Relaxed point defects in C2N2O (P63/m)

Each is one defect in a periodic cell, named by the atoms that it adds and removes. Nearby atoms may have rearranged, and its site needn't be the most stable one. Unless it was free, the lattice is the bulk crystal's, which may come from another functional.

One O vacancy (C36N36O17, charge +1, atomic moments summing to 0.8 μB), loosely relaxed in r2SCAN+rVV10:
89
Lattice="9.2225 0 -5.1886 -4.6112 7.9869 -5.1886 4.6112 7.9869 5.1886" pbc="T T T"
N 6.647 11.212 -6.564
C 5.482 3.632 -6.489
N 6.429 4.627 -6.493
C 6.286 5.842 -6.497
O 2.914 6.995 -6.492
O 6.338 7.007 -6.496
C 1.931 7.614 -6.493
N 0.8 8.094 -6.501
C 0.411 9.405 -6.493
O 4.612 9.976 -6.514
C 5.651 10.494 -6.533
C 7.967 10.877 -6.525
O 7.512 0.996 -3.875
C 7.559 2.158 -3.879
N 7.413 3.374 -3.876
N 0.436 4.019 -3.865
N 9.637 4.079 -3.865
C 8.326 4.387 -3.873
N 2.612 4.74 -3.867
C 1.278 5.055 -3.873
C 3.597 5.468 -3.877
N -1.339 5.609 -3.914
N 7.826 5.626 -3.872
O 4.632 6.001 -3.877
N 0.923 6.346 -3.886
N 10.066 6.423 -3.892
C -0.395 6.556 -3.899
C 8.735 6.605 -3.884
N -0.788 7.871 -3.897
N 8.322 7.904 -3.89
C -1.908 8.361 -3.897
C 7.187 8.365 -3.888
O -2.882 9.003 -3.893
O 2.904 8.97 -3.906
O 6.195 8.972 -3.892
C 2.964 10.133 -3.903
N 2.822 11.349 -3.896
N 5.049 12.012 -3.947
C 3.755 12.352 -3.916
N 7.22 12.745 -3.948
C 5.885 13.054 -3.931
C 8.204 13.474 -3.93
N 3.272 13.599 -3.896
O 9.241 14.003 -3.924
N 5.526 14.342 -3.905
N 1.824 12.6 -1.356
C 1.638 13.813 -1.39
O 1.641 14.974 -1.413
N 3.7 1.631 -1.302
O -0.004 2.008 -1.26
N 5.973 2.366 -1.294
C 3.352 2.919 -1.258
C 5.503 3.612 -1.263
N 4.203 3.956 -1.254
N 6.433 4.616 -1.261
O 2.96 7.025 -1.283
O 12.11 7.001 -1.28
C 1.97 7.63 -1.272
C 11.129 7.628 -1.291
N 0.829 8.09 -1.254
N 10.003 8.11 -1.304
C 0.434 9.396 -1.265
C 9.613 9.427 -1.303
N -0.892 9.598 -1.259
N 8.294 9.643 -1.307
O 4.597 10.008 -1.297
N 1.38 10.347 -1.282
N 10.564 10.37 -1.296
C 5.634 10.539 -1.299
C 7.954 10.939 -1.306
N 6.62 11.264 -1.304
C 0.911 11.59 -1.341
N -0.396 11.91 -1.344
N 8.802 11.972 -1.301
C 1.035 2.531 -1.247
N 2.027 3.253 -1.217
C 6.246 5.829 -1.23
O 6.253 6.991 -1.209
N 2.561 4.922 1.338
C 1.201 5.15 1.315
C 8.819 6.571 1.287
N 8.428 7.881 1.291
C 7.31 8.38 1.296
O 2.922 8.972 1.301
O 6.333 9.013 1.306
C 2.966 10.135 1.301
N 2.814 11.351 1.293
C 3.753 12.349 1.297
C 3.729 4.758 1.387

One N vacancy (C36N35O18, charge +1), loosely relaxed in r2SCAN+rVV10:
89
Lattice="9.2225 0 -5.1886 -4.6112 7.9869 -5.1886 4.6112 7.9869 5.1886" pbc="T T T"
O 6.356 6.928 -6.45
N 0.75 8.1 -6.467
C 0.358 9.412 -6.468
O 4.636 10.068 -6.521
C 5.7 10.551 -6.504
C 8.046 10.907 -6.491
N 6.712 11.231 -6.506
C 5.508 3.544 -6.437
N 6.442 4.55 -6.413
C 6.294 5.765 -6.446
O 2.826 6.935 -6.431
C 1.858 7.585 -6.444
O 4.586 5.939 -3.958
C 7.468 8.337 -3.953
O 2.882 9.016 -3.978
O 6.562 9.051 -3.966
C 2.949 10.18 -3.968
N 2.826 11.396 -3.961
N 0.395 3.96 -3.914
N 2.573 4.669 -3.918
C 1.24 4.994 -3.909
C 3.554 5.4 -3.941
N -1.37 5.565 -3.864
C 9.924 5.557 -3.883
N 0.903 6.291 -3.889
C 8.617 6.366 -3.893
C -0.415 6.504 -3.871
N 8.537 7.692 -3.945
N -0.8 7.821 -3.855
N 5.065 12.022 -3.933
C 3.776 12.385 -3.942
N 7.245 12.72 -3.9
C 5.913 13.053 -3.906
N 3.306 13.636 -3.937
N 5.583 14.353 -3.893
C 7.773 2.009 -3.767
N 7.496 3.217 -3.798
C 8.237 4.304 -3.819
N 9.629 4.279 -3.827
N 7.617 5.526 -3.85
C -1.898 8.35 -3.849
O -2.851 9.027 -3.837
C 8.234 13.44 -3.845
O 9.27 13.97 -3.801
O 7.821 0.859 -3.744
O 3.028 7.057 -1.513
C 2.03 7.652 -1.435
N 8.366 9.523 -1.439
O 4.634 9.872 -1.378
N 1.433 10.359 -1.368
C 5.672 10.4 -1.376
C 7.996 10.815 -1.374
N 6.663 11.117 -1.375
C 0.95 11.604 -1.36
N -0.347 11.947 -1.358
N 1.885 12.604 -1.352
N 5.914 2.377 -1.325
C 5.435 3.623 -1.272
N 6.375 4.624 -1.292
C 6.22 5.838 -1.272
O 6.265 7.002 -1.275
N 10.104 8.019 -1.347
N 0.896 8.097 -1.308
C 9.681 9.333 -1.324
C 0.489 9.414 -1.311
N 8.825 11.86 -1.311
C 1.718 13.818 -1.329
O 1.739 14.981 -1.309
N 3.651 1.638 -1.239
O -0.039 1.971 -1.193
C 0.993 2.514 -1.204
C 3.305 2.93 -1.218
N 1.968 3.252 -1.194
N 4.143 3.968 -1.207
C 11.245 7.592 -1.217
N -0.831 9.611 -1.244
N 10.611 10.287 -1.198
O 12.255 7.019 -1.135
O 4.246 5.826 1.277
C 3.089 5.883 1.274
N 1.883 6.154 1.264
C 8.876 6.584 1.278
N 8.494 7.905 1.283
C 7.361 8.372 1.298
O 2.914 8.929 1.283
O 6.364 8.974 1.307
C 2.939 10.096 1.29
N 2.773 11.306 1.307
C 3.718 12.307 1.3

One N vacancy (C36N35O18, charge -1), loosely relaxed in r2SCAN+rVV10:
89
Lattice="9.2225 0 -5.1886 -4.6112 7.9869 -5.1886 4.6112 7.9869 5.1886" pbc="T T T"
C 5.551 3.557 -6.479
N 6.483 4.557 -6.502
O 2.794 6.964 -6.463
C 1.828 7.617 -6.459
O 4.598 10.018 -6.482
C 5.636 10.544 -6.511
C 7.959 10.915 -6.543
N 6.635 11.249 -6.51
C 6.356 5.772 -6.444
O 6.405 6.935 -6.435
N 0.717 8.124 -6.444
C 0.333 9.445 -6.434
C 3.523 5.454 -3.951
O 4.538 6.019 -3.96
N 0.864 6.302 -3.952
O 2.86 8.961 -3.961
N 0.382 3.971 -3.944
N 9.627 4.219 -3.854
N 2.556 4.701 -3.941
C 1.221 5.01 -3.946
C 10.006 5.538 -3.879
N -1.395 5.555 -3.941
N 7.759 5.561 -3.865
C 8.872 6.346 -3.887
C -0.455 6.507 -3.945
N 8.789 7.729 -3.908
N -0.857 7.816 -3.947
C -1.979 8.3 -3.918
C 7.856 8.502 -3.902
O -2.961 8.925 -3.898
O 7.068 9.387 -3.895
C 2.936 10.124 -3.942
N 2.819 11.338 -3.915
N 5.05 11.98 -3.876
C 3.759 12.333 -3.893
N 3.277 13.578 -3.885
O 7.419 0.853 -3.755
C 7.523 2.031 -3.788
N 7.445 3.23 -3.825
C 8.287 4.329 -3.846
N 7.223 12.707 -3.836
C 5.888 13.019 -3.842
C 8.21 13.427 -3.809
O 9.249 13.952 -3.789
N 5.543 14.311 -3.812
O 2.908 7.012 -1.533
C 1.913 7.616 -1.497
N 0.787 8.092 -1.469
N -0.923 9.621 -1.462
C 0.392 9.406 -1.435
O 4.686 9.869 -1.433
N 1.346 10.346 -1.38
C 5.721 10.401 -1.356
C 1.65 13.802 -1.354
O 1.691 14.966 -1.361
N 3.627 1.68 -1.264
C 3.297 2.981 -1.295
N 1.968 3.318 -1.293
C 5.441 3.646 -1.267
N 4.15 4.003 -1.333
N 6.39 4.627 -1.25
C 6.258 5.843 -1.285
O 6.307 7.006 -1.291
N 10.649 10.301 -1.311
N 6.697 11.129 -1.265
C 0.869 11.592 -1.335
N -0.418 11.945 -1.28
N 8.863 11.878 -1.265
N 1.812 12.59 -1.332
O -0.044 2.046 -1.214
N 5.899 2.39 -1.213
C 0.981 2.598 -1.235
N 10.132 8.038 -1.185
C 9.716 9.346 -1.228
N 8.396 9.541 -1.185
C 8.038 10.828 -1.241
O 12.281 7.023 -1.056
C 11.272 7.599 -1.119
N 2.763 11.294 1.244
C 3.7 12.299 1.247
O 4.465 5.72 1.299
C 3.273 5.773 1.302
N 2.089 5.966 1.311
C 8.837 6.533 1.344
C 7.319 8.332 1.324
O 2.948 8.921 1.266
O 6.337 8.958 1.299
C 2.947 10.084 1.259
N 8.44 7.846 1.359

One C vacancy (C35N36O18, charge -2), loosely relaxed in r2SCAN+rVV10:
89
Lattice="9.2225 0 -5.1886 -4.6112 7.9869 -5.1886 4.6112 7.9869 5.1886" pbc="T T T"
C 5.516 3.615 -6.569
N 6.464 4.598 -6.61
C 6.334 5.811 -6.509
O 2.825 7.007 -6.482
O 6.365 6.974 -6.479
C 1.852 7.652 -6.504
N 0.738 8.147 -6.523
O 4.582 10.04 -6.483
C 5.623 10.564 -6.417
C 7.948 10.927 -6.306
N 6.621 11.253 -6.306
N 7.523 3.187 -3.997
N 0.404 4.108 -3.982
N 2.579 4.837 -3.982
C 1.243 5.146 -3.955
N 7.538 5.545 -4.021
O 7.637 0.818 -3.864
C 7.671 1.999 -3.905
C 8.197 4.383 -3.859
C 3.514 5.631 -3.93
N -1.369 5.704 -3.923
O 4.494 6.253 -3.904
N 0.899 6.437 -3.912
C -0.421 6.653 -3.907
N -0.79 7.965 -3.888
C -1.896 8.486 -3.889
O -2.897 9.077 -3.893
O 2.699 9.071 -3.89
C 2.816 10.231 -3.888
N -0.488 11.07 -3.906
N 2.777 11.446 -3.889
C 3.724 12.426 -3.875
N 3.254 13.675 -3.925
O 9.217 14.027 -3.871
N 5.518 14.406 -3.901
C 8.546 6.403 -3.763
N 8.362 7.78 -3.779
C 7.358 8.451 -3.822
O 6.477 9.235 -3.845
N 5.015 12.075 -3.808
N 7.185 12.793 -3.793
C 5.855 13.112 -3.841
C 8.176 13.506 -3.848
N 9.489 4.484 -3.536
N 9.719 5.841 -3.477
N 4.192 4.018 -1.576
O 1.533 14.988 -1.574
C 3.342 3.004 -1.455
C 1.531 13.828 -1.462
C 4.971 1.488 -1.356
N 3.66 1.704 -1.399
C 1.023 2.637 -1.355
N 2.011 3.346 -1.435
C 5.468 3.659 -1.408
C 11.105 7.578 -1.353
N 10.586 10.35 -1.44
O -0.014 2.104 -1.306
N 5.932 2.411 -1.32
N 6.411 4.649 -1.315
C 6.239 5.858 -1.256
O 2.894 7.027 -1.325
O 12.081 6.95 -1.335
C 1.902 7.634 -1.263
N 9.995 8.098 -1.326
C 9.634 9.413 -1.348
N 8.317 9.646 -1.273
O 4.631 10.032 -1.319
C 5.671 10.557 -1.305
C 7.991 10.941 -1.284
N 6.659 11.275 -1.275
N 8.839 11.971 -1.301
N 1.763 12.636 -1.285
O 6.261 7.021 -1.202
N 0.779 8.113 -1.206
C 0.383 9.432 -1.209
N -0.93 9.634 -1.194
N 1.33 10.38 -1.241
C 0.838 11.62 -1.178
N -0.438 11.958 -0.998
N 8.424 7.942 1.248
C 7.308 8.438 1.242
O 2.864 9.068 1.247
O 6.338 9.085 1.234
C 2.918 10.231 1.241
N 2.785 11.446 1.236
C 3.724 12.447 1.236
C 4.375 4.25 1.341
C 8.812 6.626 1.265
O 4.671 5.43 1.41

One C vacancy (C35N36O18, charge -1, atomic moments summing to 0.7 μB), loosely relaxed in r2SCAN+rVV10:
89
Lattice="9.2225 0 -5.1886 -4.6112 7.9869 -5.1886 4.6112 7.9869 5.1886" pbc="T T T"
C 5.506 3.612 -6.554
N 6.445 4.607 -6.592
C 6.303 5.822 -6.537
O 2.826 7.021 -6.465
O 6.34 6.985 -6.505
C 1.851 7.662 -6.491
N 0.737 8.16 -6.525
O 4.588 10.059 -6.483
C 5.639 10.561 -6.395
C 7.972 10.92 -6.267
N 6.641 11.24 -6.278
N 7.563 3.206 -3.984
N 0.397 4.107 -3.988
N 2.571 4.845 -3.998
C 1.234 5.148 -3.967
N 7.558 5.545 -4.026
C 3.518 5.622 -3.951
O 7.754 0.844 -3.854
C 7.762 2.014 -3.891
C 8.203 4.386 -3.859
N -1.377 5.701 -3.914
O 4.514 6.222 -3.924
N 0.888 6.439 -3.923
C -0.431 6.651 -3.909
N -0.813 7.963 -3.89
C -1.915 8.489 -3.894
O -2.903 9.105 -3.898
O 2.732 9.058 -3.89
O 6.477 9.165 -3.873
C 2.826 10.22 -3.886
N -0.565 11.128 -3.894
N 2.755 11.437 -3.891
C 3.702 12.421 -3.873
N 3.239 13.674 -3.921
O 9.208 14.024 -3.854
N 5.507 14.394 -3.894
C 8.554 6.405 -3.781
N 8.399 7.758 -3.784
C 7.369 8.411 -3.848
N 4.993 12.072 -3.81
N 7.177 12.786 -3.791
C 5.845 13.1 -3.836
C 8.169 13.498 -3.836
N 9.543 4.515 -3.527
N 9.765 5.819 -3.482
N 4.175 4.026 -1.58
C 3.329 3.003 -1.486
N 1.994 3.333 -1.465
O 1.578 14.997 -1.465
C 4.96 1.494 -1.365
N 3.647 1.706 -1.41
C 1.011 2.616 -1.387
C 5.452 3.666 -1.428
N 10.588 10.349 -1.392
C 1.576 13.836 -1.374
O -0.026 2.084 -1.322
N 5.923 2.421 -1.337
N 6.391 4.666 -1.342
C 6.213 5.875 -1.274
O 2.921 7.032 -1.347
O 12.109 6.969 -1.324
C 1.93 7.639 -1.279
C 11.129 7.592 -1.344
N 10.011 8.097 -1.336
C 9.633 9.411 -1.348
N 8.314 9.633 -1.313
O 4.615 10.014 -1.314
N 1.349 10.374 -1.256
C 5.656 10.537 -1.303
C 7.982 10.929 -1.304
N 6.649 11.249 -1.286
N 8.829 11.961 -1.311
N 1.785 12.633 -1.267
O 6.239 7.038 -1.222
N 0.803 8.11 -1.203
C 0.403 9.428 -1.202
C 0.865 11.614 -1.165
N -0.912 9.626 -1.147
N -0.414 11.953 -0.994
N 8.412 7.94 1.248
C 7.293 8.432 1.247
O 6.318 9.069 1.241
C 3.717 12.444 1.241
C 4.284 4.319 1.322
C 8.802 6.624 1.271
O 2.848 9.058 1.259
C 2.913 10.221 1.254
N 2.785 11.437 1.254
O 4.561 5.494 1.35

One interstitial O atom (C36N36O19, charge -2), loosely relaxed in r2SCAN+rVV10:
91
Lattice="9.2225 0 -5.1886 -4.6112 7.9869 -5.1886 4.6112 7.9869 5.1886" pbc="T T T"
C 5.568 3.582 -6.415
N 6.49 4.596 -6.408
C 6.342 5.809 -6.405
O 2.711 7.039 -6.447
O 6.377 6.971 -6.405
C 1.753 7.708 -6.443
N 0.656 8.234 -6.425
O 4.557 9.651 -6.366
C 5.583 10.21 -6.286
C 7.907 10.749 -6.287
N 6.541 10.941 -6.158
N 0.297 4.047 -4.109
N 2.475 4.764 -4.11
C 1.14 5.08 -4.072
C 3.475 5.462 -4.074
O 4.526 5.968 -4.061
N 2.916 11.318 -4.123
O 0.313 11.911 -4.11
N 3.276 13.575 -4.106
N 0.808 6.371 -4.003
O 2.674 8.965 -3.962
C 2.873 10.12 -4.008
C 3.781 12.346 -3.962
N -1.457 5.643 -3.872
N 8.185 5.682 -3.881
C -0.509 6.587 -3.932
N -0.896 7.898 -3.911
C -2.039 8.341 -3.906
O -3.057 8.9 -3.897
C 7.504 2.274 -3.768
N 7.474 3.49 -3.82
C 8.535 4.393 -3.795
C 9.261 6.494 -3.827
N 8.957 7.858 -3.839
C 7.832 8.336 -3.841
O 6.827 8.931 -3.818
O 7.355 1.113 -3.739
N 9.748 3.9 -3.7
N 5.062 12.04 -3.721
C 5.869 13.1 -3.69
N 5.484 14.381 -3.714
N 7.206 12.817 -3.628
C 8.201 13.521 -3.625
O 9.245 14.037 -3.603
C 0.926 13.84 -2.199
N 1.468 12.737 -1.667
N 4.028 4.07 -1.594
N 1.854 3.339 -1.47
C 5.318 3.736 -1.487
N 6.256 4.733 -1.499
O 3.09 7.099 -1.544
N 5.805 2.496 -1.41
C 0.911 2.566 -1.37
C 3.2 3.044 -1.429
C 6.173 5.941 -1.389
C 2.087 7.692 -1.45
N 0.96 8.139 -1.354
O 4.71 9.848 -1.437
N 1.316 10.444 -1.392
C 5.743 10.381 -1.385
C 0.724 11.682 -1.38
C 4.863 1.558 -1.303
N 3.548 1.761 -1.26
O -0.091 1.976 -1.311
O 6.277 7.1 -1.292
C 0.462 9.436 -1.331
N -0.879 9.493 -1.262
N 8.44 9.544 -1.26
C 8.062 10.826 -1.282
N 6.725 11.106 -1.326
N 8.878 11.886 -1.257
N 10.183 8.066 -1.155
C 9.762 9.366 -1.206
N 10.685 10.336 -1.201
N -0.592 11.845 -1.05
C 11.319 7.64 -0.967
O 12.315 7.082 -0.768
O 2.871 9.02 1.114
O 6.347 9.124 1.186
C 2.864 10.182 1.161
N 2.68 11.39 1.248
C 3.62 12.39 1.205
C 8.776 6.558 1.302
N 8.351 7.858 1.317
C 7.249 8.389 1.274
N 2.74 4.244 1.379
N 1.314 6.164 1.426
C 4.014 4.622 1.52
C 1.561 4.811 1.459
O 4.313 5.767 2.236
O 6.023 6.979 3.039

One interstitial O atom (C36N36O19, charge -1, atomic moments summing to 0.8 μB), loosely relaxed in r2SCAN+rVV10:
91
Lattice="9.2225 0 -5.1886 -4.6112 7.9869 -5.1886 4.6112 7.9869 5.1886" pbc="T T T"
C 5.545 3.597 -6.406
N 6.477 4.604 -6.403
C 6.34 5.819 -6.407
O 2.727 6.992 -6.433
O 6.393 6.982 -6.412
C 1.771 7.661 -6.445
N 0.672 8.187 -6.442
O 4.562 9.597 -6.346
C 5.583 10.16 -6.285
C 7.887 10.721 -6.315
N 6.535 10.911 -6.199
N 0.309 4.034 -4.063
N 2.477 4.774 -4.055
N 2.902 11.319 -4.127
N 3.294 13.577 -4.081
C 1.141 5.079 -4.029
C 3.475 5.476 -4.038
O 4.523 5.987 -4.035
N 0.791 6.368 -3.972
C 2.919 10.115 -4.012
C 3.79 12.339 -3.99
N -1.473 5.616 -3.94
N 8.183 5.657 -3.864
C -0.53 6.567 -3.949
N -0.933 7.877 -3.926
C -2.079 8.31 -3.948
O -3.094 8.877 -3.948
O 2.765 8.956 -3.949
C 7.561 2.236 -3.769
N 7.536 3.453 -3.823
C 8.563 4.377 -3.8
C 9.225 6.507 -3.829
N 8.899 7.856 -3.83
C 7.77 8.328 -3.822
O 6.77 8.929 -3.804
N 5.075 12.013 -3.805
O 7.404 1.079 -3.731
N 9.802 3.923 -3.734
N 7.23 12.764 -3.7
C 5.894 13.063 -3.749
N 5.524 14.349 -3.74
C 8.215 13.486 -3.648
O 9.252 14.012 -3.601
C 0.791 13.93 -2.116
N 1.413 12.72 -1.884
N 4.074 4.035 -1.595
N 1.897 3.325 -1.462
C 5.363 3.691 -1.503
N 6.307 4.682 -1.523
O 3.121 7.113 -1.467
N 1.297 10.447 -1.531
C 0.675 11.651 -1.502
N 5.841 2.449 -1.409
C 0.935 2.573 -1.384
C 3.237 3.013 -1.444
C 6.211 5.892 -1.42
C 2.117 7.7 -1.405
C 0.472 9.417 -1.354
O 4.672 9.905 -1.407
C 5.711 10.431 -1.363
C 4.891 1.514 -1.321
N 3.575 1.725 -1.294
O -0.084 2.012 -1.334
O 6.301 7.052 -1.328
N 0.982 8.14 -1.325
C 8.035 10.859 -1.272
N 6.698 11.149 -1.314
N 8.858 11.913 -1.253
C 9.722 9.387 -1.191
N -0.863 9.476 -1.217
N 8.401 9.573 -1.247
N 10.654 10.347 -1.184
N -0.617 11.838 -1.166
N 10.133 8.081 -1.141
C 11.258 7.647 -0.917
O 12.243 7.078 -0.693
O 5.002 4.298 1.073
O 2.905 8.985 1.173
O 6.333 9.016 1.21
C 2.891 10.148 1.186
N 2.689 11.357 1.207
C 3.626 12.366 1.189
C 8.82 6.543 1.299
N 8.401 7.85 1.337
C 7.293 8.357 1.268
N 2.791 4.354 1.367
C 1.56 4.87 1.433
N 1.294 6.203 1.392
C 3.994 4.863 1.535
O 4.226 5.979 2.321
O 5.863 6.988 3.477

One interstitial N atom (C36N37O18, charge +1), loosely relaxed in r2SCAN+rVV10:
91
Lattice="9.2225 0 -5.1886 -4.6112 7.9869 -5.1886 4.6112 7.9869 5.1886" pbc="T T T"
C 5.544 3.612 -6.469
C 6.314 5.835 -6.474
O 6.359 6.998 -6.473
N 0.722 8.146 -6.479
C 0.308 9.452 -6.484
N 6.476 4.621 -6.438
O 2.807 6.999 -6.418
C 1.835 7.642 -6.438
O 4.603 9.788 -6.327
C 5.634 10.334 -6.319
C 7.956 10.836 -6.349
N 6.604 11.077 -6.325
N 0.42 4.122 -4.013
N 2.607 4.796 -3.985
C 1.278 5.141 -3.96
C 3.62 5.476 -3.976
O 4.685 5.956 -3.972
N -1.321 5.748 -3.905
N 10.149 5.985 -3.862
N 0.967 6.442 -3.879
C -0.347 6.668 -3.873
N 8.546 7.684 -3.876
C 7.443 8.258 -3.869
O 6.497 8.915 -3.862
O 2.746 9.079 -3.935
C 2.835 10.241 -3.931
N 2.737 11.459 -3.939
N 4.985 12.054 -3.872
C 3.699 12.433 -3.912
N 7.175 12.738 -3.855
C 5.846 13.075 -3.875
N 3.243 13.688 -3.939
N 5.53 14.376 -3.905
C 7.405 2.011 -3.759
N 7.26 3.247 -3.785
N 9.525 3.634 -3.785
C 8.281 4.121 -3.796
N 7.874 5.435 -3.82
C 8.763 6.371 -3.849
N -0.722 7.991 -3.821
C -1.866 8.43 -3.842
O -2.88 9.003 -3.848
C 8.177 13.44 -3.83
O 9.224 13.951 -3.811
O 7.378 0.859 -3.748
O 3.11 7.191 -1.594
N 8.406 9.587 -1.455
O -0.065 1.857 -1.376
C 0.943 2.44 -1.372
N 1.886 3.222 -1.35
C 2.101 7.746 -1.439
O 4.649 9.979 -1.409
N 1.365 10.425 -1.353
C 5.699 10.483 -1.398
C 8.033 10.879 -1.395
N 6.704 11.179 -1.389
N 1.707 12.685 -1.386
C 1.54 13.897 -1.393
O 1.571 15.06 -1.408
N 3.597 1.649 -1.301
N 5.847 2.432 -1.301
C 3.233 2.936 -1.32
C 5.338 3.67 -1.295
N 4.042 3.999 -1.311
N 6.267 4.68 -1.287
C 6.149 5.896 -1.261
O 6.242 7.059 -1.261
N 10.144 8.091 -1.346
C 9.721 9.405 -1.342
C 0.819 11.648 -1.326
N 8.862 11.926 -1.341
C 11.277 7.654 -1.171
N 0.956 8.137 -1.217
C 0.481 9.433 -1.227
N 10.653 10.358 -1.233
N -0.491 11.918 -1.244
O 12.271 7.06 -1.052
N -0.843 9.565 -1.099
O 3.116 9.134 1.106
N 8.465 7.946 1.238
C 7.345 8.444 1.237
O 6.374 9.087 1.228
C 3.039 10.292 1.155
N 2.79 11.492 1.22
C 3.745 12.485 1.223
C 3.103 5.648 1.299
O 4.227 6.052 1.257
C 8.827 6.62 1.261
N 1.924 6.714 1.288
N 2.564 4.395 1.354
C 1.28 4.505 1.369

One interstitial N atom (C36N37O18, charge +3), loosely relaxed in r2SCAN+rVV10:
91
Lattice="9.2225 0 -5.1886 -4.6112 7.9869 -5.1886 4.6112 7.9869 5.1886" pbc="T T T"
O 6.201 7.098 -6.73
O 4.527 10.126 -6.743
C 5.588 10.604 -6.714
N 6.6 11.295 -6.734
C 6.178 5.939 -6.632
C 7.928 10.953 -6.617
N 6.369 4.737 -6.485
O 3.003 6.968 -6.456
C 2.017 7.584 -6.475
N 0.885 8.059 -6.495
C 0.477 9.361 -6.534
C 5.49 3.69 -6.429
O 5.755 8.939 -4.438
N 9.634 4.208 -4.18
C 6.762 8.427 -4.223
N 0.433 4.008 -3.96
C 8.329 4.478 -3.97
N 7.767 5.704 -3.969
C -1.924 8.391 -3.97
O -2.862 9.084 -4.003
C 7.652 2.245 -3.865
N 7.463 3.47 -3.876
N 2.602 4.759 -3.946
C 1.266 5.056 -3.931
C 3.585 5.488 -3.906
N -1.349 5.572 -3.89
O 4.625 6.012 -3.879
N 0.895 6.34 -3.898
C -0.427 6.541 -3.916
N -0.831 7.846 -3.93
N 7.894 8.048 -3.886
O 2.804 8.879 -3.873
C 2.89 10.039 -3.877
N 2.781 11.261 -3.877
N 5.03 11.882 -3.939
C 3.739 12.235 -3.886
N 7.215 12.56 -3.941
C 5.893 12.904 -3.885
C 8.218 13.266 -3.886
N 3.284 13.493 -3.872
O 9.263 13.777 -3.865
O 7.64 1.093 -3.832
N 5.556 14.197 -3.802
C 4.239 14.433 -3.825
C 8.372 6.826 -3.72
N 10.492 6.069 -2.932
N 9.569 6.854 -2.928
N 2.052 3.147 -1.455
N -0.437 11.969 -1.53
N 3.767 1.574 -1.362
O 0.018 1.909 -1.421
N 6.016 2.346 -1.369
C 1.062 2.423 -1.443
C 3.387 2.853 -1.415
C 5.514 3.585 -1.367
N 4.216 3.906 -1.404
C 0.849 11.612 -1.367
N 6.438 4.602 -1.331
C 6.282 5.817 -1.316
O 2.832 7.025 -1.27
O 6.341 6.982 -1.313
N 6.668 11.066 -1.29
N 8.79 11.913 -1.345
N 1.803 12.589 -1.317
C 1.678 13.811 -1.333
O 1.742 14.972 -1.336
C 1.843 7.636 -1.22
C 0.335 9.426 -1.212
N -0.983 9.663 -1.231
O 4.658 9.79 -1.203
C 5.688 10.329 -1.222
N 1.293 10.357 -1.245
C 8.008 10.829 -1.22
N 0.707 8.099 -1.12
N 8.451 9.573 -1.064
N 10.665 10.472 -1.08
C 9.781 9.47 -1.004
O 12.431 7.183 -0.935
C 11.434 7.779 -0.882
N 10.283 8.205 -0.844
N 2.643 4.764 0.899
C 3.687 5.402 1.116
O 4.732 5.884 1.183
C 1.406 4.982 1.298
C 7.341 8.249 1.346
O 6.364 8.877 1.313
C 2.86 10.092 1.34
N 2.816 11.311 1.322
C 3.746 12.311 1.279
N 8.466 7.757 1.386
O 2.698 8.936 1.377

One interstitial N atom (C36N37O18, charge -1), loosely relaxed in r2SCAN+rVV10:
91
Lattice="9.2225 0 -5.1886 -4.6112 7.9869 -5.1886 4.6112 7.9869 5.1886" pbc="T T T"
C 5.602 3.544 -6.531
N 6.535 4.55 -6.512
C 6.392 5.763 -6.464
O 6.437 6.926 -6.423
O 2.75 7.047 -6.408
C 1.786 7.705 -6.402
N 0.679 8.214 -6.405
C 0.251 9.522 -6.392
C 7.917 10.855 -6.369
O 4.584 9.775 -6.276
C 5.606 10.339 -6.29
N 6.567 11.089 -6.285
N 0.389 4.121 -4.098
N 2.572 4.8 -4.042
C 1.244 5.139 -4.019
C 3.583 5.485 -4.005
N -1.361 5.732 -3.954
O 4.64 5.975 -3.987
N 10.232 5.916 -3.852
C 8.959 6.331 -3.854
N 0.92 6.435 -3.921
C -0.395 6.66 -3.909
N 8.706 7.68 -3.887
C 7.626 8.249 -3.871
O 6.676 8.931 -3.855
O 2.721 9.086 -3.937
C 2.835 10.246 -3.921
N 2.768 11.462 -3.913
C 3.724 12.437 -3.88
N 3.271 13.693 -3.909
N 7.216 3.285 -3.775
N 9.505 3.637 -3.799
C 8.287 4.172 -3.799
N 7.948 5.462 -3.827
N -0.782 7.977 -3.844
C -1.944 8.377 -3.827
O -2.983 8.895 -3.804
N 5.009 12.06 -3.826
N 7.196 12.744 -3.794
C 5.867 13.082 -3.819
C 8.198 13.444 -3.787
O 9.246 13.952 -3.775
N 5.55 14.381 -3.834
O 7.213 0.903 -3.7
C 7.298 2.069 -3.735
O 3.063 7.189 -1.611
C 1.446 13.925 -1.551
O 1.487 15.087 -1.607
C 2.053 7.744 -1.459
O 4.693 9.947 -1.5
C 0.89 2.478 -1.373
N 1.825 3.267 -1.429
N 3.981 4.048 -1.37
C 9.77 9.334 -1.353
N 8.446 9.529 -1.371
N 10.705 10.293 -1.361
C 5.748 10.437 -1.446
N 1.317 10.454 -1.416
C 8.088 10.819 -1.366
N 6.754 11.125 -1.381
C 0.764 11.673 -1.356
N 1.641 12.721 -1.444
N 3.54 1.706 -1.265
O -0.103 1.872 -1.346
C 3.17 2.993 -1.342
N 10.183 8.028 -1.314
N 0.909 8.162 -1.317
C 0.437 9.452 -1.319
N 8.917 11.869 -1.337
C 5.272 3.737 -1.214
N 6.187 4.749 -1.158
C 11.331 7.611 -1.178
N -0.89 9.582 -1.224
N -0.535 11.941 -1.194
N 5.781 2.499 -1.137
C 6.048 5.962 -1.083
O 6.134 7.123 -1.051
O 12.339 7.066 -0.995
O 3.269 9.139 1.001
C 3.096 10.281 1.058
N 2.768 11.47 1.128
C 3.71 12.473 1.149
O 6.446 9.172 1.222
N 2.577 4.327 1.348
C 3.132 5.63 1.322
O 4.349 5.86 1.307
N 2.15 6.623 1.316
C 8.848 6.628 1.311
N 8.486 7.951 1.296
C 7.386 8.485 1.259
C 1.289 4.516 1.36
